Relaxed structures from a DFT study of interstitial H in amorphous In-Ga-Zn oxide (In:Ga:Zn = 3:1:1)

They can include metastable forms and reference structures, such as a clean host or a free molecule. Learned potentials proposed many of the starting structures, and made any amorphous part.

A periodic cell (Ga14HIn42O98Zn14, charge +1), relaxed in r2SCAN:
169
Lattice="12.9117 0 0 0 12.9117 0 0 0 12.9117" pbc="T T T"
O 0.663 3.413 0.036
O 10.672 3.105 0.13
O 12.282 5.976 0.24
O 10.066 7.931 0.292
In 12.13 1.726 0.618
O 10.919 12.758 0.694
O 8.989 5.601 0.794
O 4.924 8.756 0.788
O 8.029 12.466 0.762
In 6.113 11.306 0.861
In 3.752 6.8 1.025
Zn 8.564 9.04 1.026
O 2.362 8.54 1.132
O 0.845 0.511 1.193
O 3.856 11.49 1.159
O 12.016 9.583 1.282
In 7.062 1.506 1.428
In 3.963 0.78 1.45
In 0.867 5.177 1.465
Ga 7.183 6.004 1.495
In 12.743 11.593 1.471
O 3.038 2.762 1.706
In 9.281 3.679 1.664
In 10.887 6.459 1.686
O 5.358 5.785 1.869
H 2.855 8.859 1.979
Zn 0.643 8.634 2.056
O 5.797 0.107 2.272
O 7.442 7.706 2.384
O 9.267 10.244 2.38
In 9.528 12.451 2.371
O 8.979 1.693 2.524
O 5.878 2.925 2.526
O 10.92 4.563 2.55
O 2.788 5.816 2.741
O 0.114 6.925 2.713
In 5.578 8.704 2.827
In 4.16 4.138 2.896
O 7.86 4.798 2.871
O 1.071 10.476 2.912
O 6.442 10.559 2.927
Zn 2.955 11.168 2.93
O 12.254 1.793 3.122
In 1.525 2.02 3.125
Zn 10.946 9.678 3.099
O 2.913 0.233 3.246
O 11.39 11.736 3.205
O 0.827 4.099 3.31
O 3.61 9.3 3.262
O 10.175 7.475 3.369
Zn 8.093 10.287 3.948
Ga 6.73 3.835 3.959
Zn 6.259 12.337 3.985
In 11.8 3.697 4.16
In 1.349 6.043 4.309
In 8.32 7.252 4.28
O 8.293 12.238 4.305
Zn 9.166 2.078 4.41
O 3.211 2.8 4.477
In 12.175 0.133 4.596
O 11.832 9.031 4.708
O 5.21 4.591 4.758
Ga 11.314 7.297 4.845
O 7.302 2.344 4.907
O 5.607 8.203 4.946
In 0.717 9.977 4.937
O 1.134 0.95 5.124
O 12.208 5.749 5.099
In 3.355 0.794 5.295
O 9.963 3.626 5.314
O 1.744 7.914 5.342
In 3.669 8.838 5.325
O 7.559 5.734 5.385
O 8.19 9.078 5.432
O 5.049 12.54 5.406
O 10.442 0.946 5.456
O 2.576 10.648 5.588
Zn 5.713 6.337 5.679
O 12.724 11.552 6.001
O 12.444 3.071 6.191
In 3.553 3.997 6.22
O 9.998 7.216 6.179
In 9.182 12.432 6.245
O 1.682 5.083 6.281
In 9.067 5.077 6.638
O 3.963 6.201 6.572
Ga 0.834 1.928 6.673
Ga 7.024 2.14 6.679
Zn 6.604 9.069 6.816
Ga 9.587 8.911 6.916
O 10.077 10.735 6.858
Zn 10.576 2.458 6.972
In 12.629 5.048 7.046
O 2.624 2.099 7.069
O 7.576 0.368 7.244
O 5.325 1.745 7.26
In 2.171 7.076 7.358
Ga 2.526 10.646 7.457
In 5.45 12.451 7.458
O 7.993 3.388 7.558
O 6.089 7.265 7.591
O 3.382 8.98 7.586
O 3.297 12.281 7.731
O 10.832 4.394 7.831
O 0.148 6.928 7.832
In 11.971 10.897 7.818
O 5.875 10.484 7.918
O 4.563 4.164 8.094
O 8.265 9.063 8.197
O 10.059 1.075 8.292
O 0.31 1.233 8.318
Ga 4.84 5.999 8.348
O 1.001 10.221 8.394
O 11.015 8.971 8.546
O 8.739 5.779 8.605
In 2.253 0.771 8.881
Ga 5.027 2.586 8.9
O 3.324 6.779 9.188
In 7.42 7.365 9.189
In 8.083 0.718 9.342
Zn 7.413 4.257 9.258
Ga 10.14 4.739 9.514
Zn 4.038 8.68 9.471
In 12.183 7.441 9.639
O 5.956 12.792 9.575
O 11.912 11.75 9.707
In 11.609 1.017 9.781
O 6.129 5.682 9.752
O 3.73 1.808 9.902
O 6.66 2.489 9.875
In 9.564 9.778 9.88
In 6.382 10.742 10.016
O 8.366 11.551 10.178
O 5.84 8.725 10.326
O 11.163 3.271 10.374
O 0.661 5.912 10.425
In 0.781 10.576 10.498
O 2.191 12.337 10.502
O 10.864 6.083 10.593
O 8.634 8.075 10.699
O 8.771 4.356 10.82
O 2.567 9.101 10.864
O 9.426 1.096 10.991
In 4.426 0.205 11.138
In 2.349 6.833 11.111
O 12.545 8.837 11.165
O 12.765 1.021 11.546
In 12.34 4.601 11.6
Zn 5.447 5.539 11.565
Ga 9.461 2.836 11.675
O 4.979 11.137 11.675
Zn 6.229 2.702 11.829
In 9.074 6.449 11.838
O 10.259 10.375 11.783
O 4.689 3.845 11.912
O 4.302 7.078 11.876
In 9.421 12.209 12.123
Ga 1.366 0.128 12.162
Ga 6.027 8.325 12.209
O 2.925 1.123 12.458
O 6.903 6.653 12.529
Ga 11.338 9.109 12.54
In 2.801 3.304 12.571
In 3.221 10.086 12.648
O 1.138 11.161 12.583
O 5.593 1.044 12.719
O 7.203 9.733 12.771
O 7.921 2.825 12.908
O 2.39 5.494 12.881

A periodic cell (Ga14HIn42O98Zn14, charge +1), relaxed in HSE06:
169
Lattice="12.9117 0 0 0 12.9117 0 0 0 12.9117" pbc="T T T"
O 7.905 2.831 0.002
O 10.643 3.065 0.15
O 12.244 5.929 0.257
O 10.076 7.931 0.3
In 12.13 1.722 0.53
O 10.916 12.754 0.672
O 8.982 5.602 0.809
O 4.925 8.72 0.81
O 8.035 12.459 0.752
In 6.115 11.304 0.864
In 3.752 6.798 1.03
Zn 8.564 9.025 1.046
O 2.372 8.557 1.132
O 3.863 11.493 1.142
O 0.81 0.536 1.175
O 12.024 9.612 1.264
In 3.98 0.802 1.447
In 7.065 1.494 1.411
In 0.862 5.185 1.451
Ga 7.166 5.985 1.509
In 12.74 11.617 1.465
O 3.019 2.77 1.704
In 9.272 3.669 1.667
In 10.871 6.439 1.699
O 5.338 5.725 1.82
Zn 0.645 8.65 2.042
H 2.862 8.872 1.969
O 5.803 0.093 2.248
O 7.412 7.679 2.421
O 9.272 10.251 2.386
In 9.533 12.458 2.351
O 8.965 1.681 2.526
O 5.817 2.853 2.525
O 10.876 4.559 2.585
O 0.125 6.926 2.684
O 7.812 4.727 2.845
O 2.799 5.828 2.754
In 5.569 8.721 2.841
In 4.142 4.144 2.889
O 1.062 10.502 2.91
O 6.434 10.56 2.929
Zn 2.947 11.185 2.9
In 1.51 2.034 3.12
Zn 10.967 9.711 3.077
O 2.911 0.263 3.219
O 12.273 1.8 3.194
O 11.39 11.775 3.194
O 0.812 4.117 3.279
O 3.612 9.326 3.267
O 10.167 7.466 3.37
Ga 6.69 3.759 3.925
Zn 8.087 10.298 3.938
Zn 6.248 12.35 3.98
In 11.807 3.705 4.165
In 1.344 6.053 4.292
In 8.329 7.286 4.301
O 8.287 12.238 4.298
Zn 9.177 2.074 4.416
O 3.186 2.828 4.471
In 12.172 0.145 4.615
O 5.22 4.571 4.744
O 11.869 9.027 4.653
Ga 11.314 7.314 4.836
O 7.309 2.325 4.914
O 5.572 8.2 4.95
In 0.715 10.005 4.931
O 1.148 0.931 5.138
O 12.213 5.768 5.089
In 3.36 0.831 5.257
O 9.98 3.618 5.329
O 1.753 7.903 5.341
In 3.647 8.846 5.313
O 7.587 5.78 5.398
O 8.177 9.096 5.437
O 5.036 12.575 5.406
O 10.432 0.927 5.481
O 2.556 10.634 5.613
Zn 5.718 6.327 5.672
O 12.686 11.539 6.001
O 12.47 3.083 6.199
In 3.55 4.006 6.219
O 10.018 7.253 6.178
In 9.169 12.404 6.217
O 1.681 5.091 6.26
In 9.062 5.063 6.638
O 3.973 6.168 6.583
Ga 0.862 1.938 6.668
Ga 7.044 2.126 6.687
Zn 6.59 9.053 6.832
Ga 9.575 8.92 6.925
O 10.069 10.736 6.876
O 2.657 2.085 7.047
Zn 10.591 2.466 6.981
In 12.63 5.067 7.027
O 7.61 0.362 7.254
O 5.358 1.727 7.274
In 2.186 7.062 7.346
O 7.992 3.393 7.549
Ga 2.526 10.623 7.477
In 5.443 12.455 7.458
O 6.078 7.257 7.61
O 3.381 8.961 7.586
O 10.845 4.421 7.832
In 11.967 10.888 7.83
O 3.317 12.236 7.782
O 0.178 6.91 7.86
O 5.894 10.502 7.912
O 4.564 4.144 8.091
O 8.263 9.036 8.209
O 10.08 1.123 8.34
O 0.355 1.265 8.324
Ga 4.838 5.976 8.355
O 0.995 10.22 8.406
O 8.739 5.767 8.6
O 11.009 8.985 8.572
In 2.274 0.752 8.872
Ga 5.038 2.573 8.899
O 3.325 6.765 9.187
In 7.418 7.338 9.19
In 8.095 0.702 9.347
Zn 7.427 4.247 9.263
Ga 10.154 4.753 9.517
Zn 4.043 8.658 9.48
In 12.192 7.461 9.641
O 5.968 12.79 9.576
O 11.954 11.777 9.69
In 11.646 1.026 9.758
O 6.129 5.668 9.754
O 3.745 1.778 9.889
O 6.666 2.486 9.875
In 9.53 9.745 9.893
In 6.371 10.747 10.006
O 8.358 11.53 10.178
O 5.841 8.738 10.343
O 11.18 3.297 10.393
O 0.666 5.958 10.456
In 0.782 10.589 10.501
O 2.199 12.34 10.505
O 10.867 6.107 10.583
O 8.615 8.043 10.704
O 8.789 4.363 10.826
O 2.573 9.102 10.88
O 9.394 1.094 11.007
In 4.434 0.203 11.141
In 2.365 6.842 11.114
O 12.539 8.859 11.162
O 12.784 1.017 11.515
In 12.359 4.628 11.577
Zn 5.444 5.54 11.572
Ga 9.448 2.834 11.679
O 4.987 11.145 11.676
Zn 6.212 2.704 11.825
O 10.244 10.371 11.768
O 4.664 3.844 11.893
In 9.082 6.442 11.855
O 4.297 7.076 11.883
In 9.418 12.204 12.114
Ga 1.383 0.131 12.153
Ga 6.031 8.317 12.223
O 2.931 1.127 12.464
O 6.904 6.649 12.544
Ga 11.332 9.12 12.536
In 2.797 3.31 12.58
In 3.225 10.095 12.642
O 1.145 11.176 12.581
O 5.587 1.049 12.718
O 7.188 9.72 12.812
O 0.667 3.423 12.904
O 2.382 5.51 12.895

A periodic cell (Ga14HIn42O98Zn14, charge +1), relaxed in r2SCAN:
169
Lattice="12.9117 0 0 0 12.9117 0 0 0 12.9117" pbc="T T T"
O 2.465 5.485 0.043
O 10.696 3.067 0.17
O 12.284 5.917 0.284
O 10.13 7.894 0.271
O 2.104 8.286 0.441
In 12.163 1.702 0.605
O 10.947 12.718 0.685
O 9 5.581 0.84
O 5.019 8.86 0.814
O 8.063 12.344 0.763
In 6.11 11.063 0.922
Zn 8.625 8.996 0.966
O 0.84 0.484 1.244
In 3.638 7.021 1.235
In 7.154 1.331 1.339
O 12.07 9.544 1.275
In 0.915 5.168 1.472
Ga 7.169 5.95 1.508
In 12.747 11.552 1.453
In 4.178 1.185 1.597
O 2.944 2.937 1.734
In 9.274 3.628 1.658
In 10.91 6.436 1.72
O 3.665 10.885 1.691
Zn 0.856 8.596 1.887
O 5.319 5.917 1.968
H 3.732 9.99 2.117
O 5.772 12.83 2.149
O 7.547 7.624 2.406
O 9.287 10.189 2.36
In 9.574 12.386 2.369
O 8.971 1.613 2.521
O 5.662 2.682 2.483
O 7.678 4.546 2.739
O 10.802 4.572 2.652
O 0.136 6.982 2.709
O 2.698 5.8 2.804
In 4.12 4.262 2.919
In 5.672 8.464 2.88
O 1.073 10.405 2.919
O 6.393 10.412 2.998
O 3.617 8.501 3.11
Zn 10.987 9.592 3.061
O 12.24 1.761 3.177
In 1.5 2.077 3.174
O 11.419 11.685 3.211
O 3.01 0.451 3.257
O 0.738 4.105 3.327
Zn 2.644 11.493 3.278
O 10.209 7.487 3.383
Ga 6.617 3.608 3.884
Zn 8.107 10.252 3.915
Zn 6.195 12.24 3.935
In 11.745 3.658 4.188
In 1.263 6.043 4.334
O 8.259 12.202 4.265
Zn 9.149 1.997 4.412
In 8.377 7.323 4.362
O 3.173 2.897 4.514
In 12.195 0.089 4.614
O 5.253 4.536 4.759
O 11.733 9.049 4.808
O 7.256 2.205 4.888
Ga 11.298 7.294 4.894
In 0.686 9.844 4.924
O 1.174 0.934 5.144
O 12.15 5.723 5.127
O 5.703 8.205 5.054
In 3.648 8.583 5.22
O 7.612 5.734 5.335
O 2.67 10.557 5.308
In 3.432 0.936 5.391
O 9.917 3.532 5.351
O 1.633 7.889 5.408
O 5.083 12.6 5.399
O 10.433 0.865 5.47
O 8.241 9.146 5.473
Zn 5.784 6.282 5.727
O 12.815 11.497 5.976
O 12.431 3.048 6.207
In 3.521 4.079 6.241
O 9.965 7.209 6.208
In 9.121 12.365 6.201
O 1.647 5.112 6.328
O 3.947 6.251 6.517
In 9.037 5.031 6.642
Ga 0.837 1.923 6.681
Ga 6.989 2.096 6.678
Zn 6.56 9.059 6.83
Ga 9.606 8.926 6.948
O 10.088 10.761 6.926
Zn 10.569 2.408 6.98
O 2.617 2.168 7.104
In 12.598 5.029 7.072
Ga 2.551 10.652 7.237
O 7.569 0.339 7.279
O 5.293 1.71 7.291
In 2.14 7.083 7.429
O 3.387 8.988 7.446
O 7.907 3.389 7.533
O 3.254 12.323 7.545
In 5.447 12.412 7.478
O 6.087 7.221 7.618
O 10.804 4.36 7.842
In 12.012 10.892 7.805
O 0.108 6.907 7.858
O 5.844 10.46 7.985
O 4.574 4.194 8.087
O 8.255 9.046 8.21
O 10.071 1.1 8.346
O 0.336 1.213 8.322
O 1.075 10.265 8.288
Ga 4.812 6.025 8.408
O 8.718 5.738 8.616
O 11.025 8.974 8.555
In 2.29 0.757 8.868
Ga 5.015 2.61 8.915
O 3.318 6.839 9.225
In 7.417 7.342 9.208
Zn 7.393 4.256 9.27
In 8.112 0.709 9.363
Zn 4.034 8.736 9.376
Ga 10.138 4.726 9.527
O 5.895 12.739 9.648
In 12.195 7.448 9.67
O 12.008 11.757 9.694
In 11.653 1.009 9.796
O 6.11 5.679 9.802
O 3.724 1.828 9.925
O 6.668 2.463 9.864
In 9.544 9.741 9.886
In 6.37 10.739 10.116
O 8.363 11.542 10.197
O 5.82 8.749 10.338
O 11.192 3.262 10.402
In 0.873 10.616 10.433
O 0.717 6.019 10.514
O 2.272 12.39 10.526
O 10.881 6.061 10.599
O 8.659 8.014 10.698
O 2.627 9.252 10.719
O 8.783 4.322 10.835
O 9.462 1.065 11.017
O 12.621 8.869 11.146
In 4.436 0.262 11.225
In 2.278 7.074 11.365
O 12.82 0.995 11.56
In 12.396 4.629 11.584
Zn 5.341 5.575 11.603
Ga 9.526 2.814 11.677
Zn 6.298 2.781 11.827
O 10.294 10.331 11.764
O 4.703 3.834 11.88
In 9.078 6.406 11.872
O 4.317 7.144 11.982
O 4.902 11.209 11.956
In 9.456 12.162 12.119
Ga 1.431 0.145 12.219
Ga 5.992 8.263 12.218
Ga 11.406 9.083 12.525
O 2.99 1.116 12.612
In 2.804 3.366 12.553
O 6.907 6.602 12.562
O 1.202 11.182 12.581
O 5.63 1.168 12.734
O 7.27 9.663 12.687
In 3.149 10.034 12.666
O 7.971 2.775 12.91
O 0.675 3.399 12.908

A periodic cell (Ga14HIn42O98Zn14, charge +1), relaxed in HSE06:
169
Lattice="12.9117 0 0 0 12.9117 0 0 0 12.9117" pbc="T T T"
O 7.957 2.781 0.006
O 2.463 5.496 0.061
O 10.667 3.029 0.191
O 12.255 5.871 0.308
O 10.136 7.893 0.277
In 12.166 1.704 0.509
O 2.117 8.291 0.453
O 10.936 12.718 0.661
O 8.991 5.58 0.84
O 5.02 8.832 0.833
O 8.064 12.349 0.758
In 6.099 11.064 0.921
Zn 8.627 8.992 0.985
O 0.801 0.506 1.216
In 3.647 7.025 1.244
In 7.149 1.323 1.325
O 12.071 9.575 1.255
In 12.728 11.58 1.443
In 0.917 5.185 1.47
Ga 7.152 5.946 1.512
In 4.176 1.198 1.588
O 2.942 2.943 1.734
In 9.257 3.622 1.661
In 10.889 6.41 1.726
O 3.653 10.848 1.705
O 5.3 5.873 1.932
Zn 0.845 8.611 1.879
H 3.711 9.956 2.131
O 5.759 12.831 2.131
O 7.518 7.605 2.442
O 9.294 10.2 2.367
In 9.572 12.397 2.352
O 8.952 1.606 2.526
O 5.648 2.664 2.484
O 7.66 4.532 2.732
O 10.764 4.561 2.677
O 0.145 6.982 2.694
O 2.702 5.805 2.815
In 4.112 4.267 2.916
In 5.671 8.489 2.894
O 1.046 10.429 2.925
Zn 11.004 9.622 3.046
O 6.388 10.423 2.995
O 3.627 8.498 3.118
O 2.986 0.472 3.229
In 1.492 2.1 3.181
Zn 2.62 11.515 3.234
O 11.412 11.73 3.198
O 12.27 1.767 3.263
O 0.726 4.121 3.302
O 10.202 7.47 3.377
Ga 6.602 3.587 3.871
Zn 8.103 10.256 3.908
Zn 6.187 12.255 3.926
In 11.753 3.667 4.192
In 1.266 6.056 4.323
O 8.25 12.198 4.269
Zn 9.158 1.993 4.42
In 8.389 7.312 4.367
O 3.159 2.91 4.513
In 12.192 0.096 4.636
O 5.252 4.529 4.743
O 11.764 9.041 4.758
O 7.268 2.22 4.899
Ga 11.3 7.302 4.876
In 0.69 9.86 4.927
O 12.161 5.738 5.12
O 5.671 8.206 5.06
O 1.19 0.912 5.169
In 3.634 8.605 5.215
O 2.656 10.55 5.335
In 3.421 0.952 5.355
O 9.939 3.528 5.365
O 7.628 5.751 5.362
O 1.643 7.889 5.41
O 5.062 12.632 5.388
O 10.421 0.847 5.493
O 8.233 9.13 5.458
Zn 5.783 6.278 5.723
O 12.779 11.483 5.976
O 12.458 3.059 6.218
In 3.521 4.078 6.244
O 9.986 7.229 6.201
In 9.112 12.339 6.184
O 1.651 5.117 6.307
O 3.959 6.216 6.539
In 9.043 5.013 6.649
Ga 0.865 1.932 6.683
Ga 7.014 2.093 6.687
Zn 6.55 9.038 6.815
Ga 9.591 8.925 6.944
O 10.083 10.75 6.92
Zn 10.591 2.413 6.987
O 2.651 2.155 7.087
In 12.605 5.045 7.055
O 7.604 0.34 7.287
O 5.329 1.699 7.303
Ga 2.555 10.634 7.26
In 2.16 7.071 7.421
O 7.926 3.383 7.54
O 3.39 8.975 7.459
In 5.441 12.43 7.463
O 6.084 7.215 7.63
O 3.272 12.287 7.589
O 10.825 4.383 7.847
In 12.005 10.872 7.809
O 0.145 6.883 7.891
O 5.895 10.494 7.925
O 4.585 4.172 8.085
O 8.259 9.025 8.219
O 0.382 1.244 8.334
O 1.067 10.262 8.292
O 10.099 1.137 8.387
Ga 4.814 6.005 8.408
O 8.727 5.728 8.611
O 11.021 8.98 8.57
In 2.313 0.739 8.866
Ga 5.027 2.594 8.916
O 3.32 6.817 9.22
In 7.425 7.316 9.196
Zn 7.408 4.245 9.279
In 8.134 0.706 9.36
Zn 4.015 8.7 9.412
Ga 10.156 4.736 9.534
In 12.206 7.461 9.672
O 12.036 11.768 9.67
O 5.889 12.716 9.65
In 11.691 1.007 9.77
O 6.117 5.671 9.799
O 3.745 1.794 9.916
O 6.677 2.451 9.864
In 9.529 9.712 9.892
In 6.389 10.731 10.03
O 8.367 11.529 10.175
O 5.813 8.783 10.348
O 11.204 3.288 10.428
In 0.873 10.621 10.431
O 2.272 12.386 10.527
O 0.718 6.062 10.553
O 10.884 6.085 10.594
O 8.636 7.996 10.698
O 2.608 9.247 10.737
O 8.799 4.33 10.839
O 9.425 1.064 11.03
O 12.598 8.893 11.138
In 4.443 0.244 11.233
In 2.28 7.086 11.394
O 12.836 0.987 11.523
In 12.412 4.656 11.572
Zn 5.337 5.585 11.601
Ga 9.514 2.814 11.682
Zn 6.28 2.779 11.823
O 10.269 10.332 11.753
O 4.684 3.84 11.869
In 9.077 6.408 11.88
O 4.312 7.155 11.975
O 4.871 11.213 12
In 9.441 12.16 12.111
Ga 1.445 0.145 12.207
Ga 5.994 8.273 12.228
Ga 11.391 9.098 12.52
O 2.992 1.12 12.612
In 2.805 3.379 12.564
O 6.904 6.609 12.571
O 1.204 11.194 12.582
O 5.62 1.173 12.733
O 7.26 9.657 12.729
In 3.137 10.043 12.671
O 0.685 3.407 12.863

A periodic cell (Ga14HIn42O98Zn14, charge -1), relaxed in r2SCAN:
169
Lattice="12.9117 0 0 0 12.9117 0 0 0 12.9117" pbc="T T T"
O 0.648 3.392 0.039
O 7.919 2.822 0.054
O 10.65 3.067 0.2
O 12.234 5.939 0.266
O 10.082 7.932 0.266
O 2.13 8.242 0.44
In 12.144 1.728 0.635
O 4.846 8.811 0.735
O 10.919 12.759 0.714
O 8.988 5.577 0.752
O 8.013 12.475 0.783
Zn 8.547 9.055 0.945
In 6.077 11.32 0.874
In 3.666 6.845 1.057
O 0.84 0.494 1.195
O 3.803 11.474 1.202
O 12.051 9.549 1.265
Ga 7.158 6.003 1.381
In 3.905 0.731 1.504
In 7.039 1.504 1.51
In 0.869 5.181 1.463
In 12.764 11.563 1.472
In 9.25 3.695 1.702
O 5.331 5.723 1.697
In 10.86 6.47 1.713
O 3.072 2.743 1.754
Zn 0.841 8.594 1.834
O 7.451 7.736 2.154
O 5.759 0.095 2.332
O 9.303 10.234 2.316
In 9.536 12.437 2.382
O 8.981 1.692 2.565
O 5.974 2.977 2.612
O 10.894 4.562 2.582
O 0.19 6.95 2.648
In 5.558 8.672 2.704
O 2.829 5.807 2.777
O 1.115 10.378 2.821
In 4.218 4.144 2.904
O 7.833 4.928 2.886
O 6.457 10.525 2.893
Zn 10.979 9.646 3.049
Zn 2.98 11.082 2.992
O 12.296 1.776 3.19
In 1.557 2.042 3.217
O 11.413 11.719 3.2
O 2.872 0.186 3.308
O 0.833 4.116 3.316
O 3.677 9.282 3.332
O 10.026 7.369 3.41
Zn 8.121 10.215 3.889
Zn 6.218 12.233 4.022
Ga 6.796 3.921 4.077
In 8.027 7.149 4.15
In 11.819 3.708 4.171
In 1.357 6.118 4.296
O 8.288 12.182 4.282
Zn 9.19 2.067 4.447
O 3.2 2.73 4.535
O 5.76 7.674 4.497
In 12.201 0.078 4.627
O 11.84 8.954 4.633
O 5.17 4.524 4.814
Ga 11.168 7.278 4.867
In 0.787 9.834 4.851
O 7.339 2.367 4.966
O 12.192 5.785 5.067
O 1.123 0.923 5.226
O 9.987 3.614 5.34
O 1.875 7.946 5.327
In 3.949 8.904 5.344
O 8.25 8.968 5.305
In 3.324 0.694 5.373
O 7.55 5.555 5.412
O 10.455 0.902 5.489
O 2.593 10.701 5.485
O 5.131 12.607 5.505
Zn 5.71 6.241 5.774
H 5.548 9.902 5.81
O 12.735 11.412 5.929
O 12.445 3.108 6.209
O 1.678 5.126 6.248
In 9.142 12.398 6.214
In 3.523 3.997 6.254
O 10.031 7.173 6.33
O 3.961 6.202 6.637
Ga 0.823 1.973 6.715
Ga 7.028 2.124 6.726
In 9.099 5.087 6.675
Ga 9.446 8.9 6.815
O 10.043 10.703 6.827
Zn 10.577 2.468 6.992
In 12.63 5.109 7.016
Zn 6.401 9.24 7.071
O 2.59 2.188 7.154
O 7.576 0.329 7.284
Ga 2.497 10.698 7.337
O 5.349 1.753 7.369
In 2.195 7.159 7.36
O 3.37 9.039 7.513
O 8.036 3.351 7.611
O 6.054 7.334 7.601
O 3.23 12.381 7.597
In 5.435 12.458 7.59
O 0.17 6.967 7.826
In 11.965 10.83 7.761
O 10.857 4.419 7.857
O 8.167 9.144 8.14
O 4.531 4.198 8.151
O 10.052 1.128 8.335
O 0.288 1.253 8.343
O 1.018 10.259 8.34
O 5.599 10.53 8.346
Ga 4.778 6.051 8.422
O 8.723 5.781 8.64
O 11.015 8.985 8.564
In 2.248 0.818 8.889
Ga 5.032 2.648 8.975
O 3.305 6.913 9.233
In 7.407 7.401 9.197
Zn 7.42 4.287 9.277
In 8.089 0.77 9.376
Zn 4.089 8.849 9.393
Ga 10.157 4.733 9.539
In 12.186 7.469 9.628
O 11.889 11.734 9.648
O 6.123 5.713 9.749
O 6.021 12.866 9.7
In 11.603 1.004 9.792
O 3.73 1.817 9.929
O 6.672 2.549 9.933
In 9.599 9.835 9.854
O 8.409 11.583 10.21
O 5.87 8.723 10.348
In 6.424 10.785 10.283
O 11.201 3.294 10.412
In 0.815 10.608 10.446
O 0.697 6.034 10.49
O 2.177 12.383 10.486
O 10.887 6.095 10.582
O 8.712 8.099 10.631
O 2.632 9.283 10.75
O 8.794 4.355 10.844
O 9.433 1.119 11.028
O 12.574 8.874 11.144
In 4.432 0.263 11.192
In 2.286 7.099 11.265
O 12.739 0.995 11.556
In 12.402 4.644 11.584
Zn 5.387 5.524 11.551
Ga 9.47 2.851 11.726
In 9.102 6.476 11.815
O 10.263 10.384 11.798
O 4.955 11.213 11.779
Zn 6.253 2.714 11.891
O 4.687 3.806 11.855
O 4.313 7.068 11.893
Ga 1.356 0.131 12.166
Ga 5.953 8.281 12.188
In 9.431 12.224 12.155
O 6.926 6.654 12.437
O 2.908 1.128 12.489
Ga 11.366 9.117 12.526
In 2.816 3.315 12.615
O 1.12 11.172 12.559
O 7.153 9.758 12.693
In 3.15 10.048 12.705
O 5.575 1.078 12.804
O 2.403 5.423 12.9
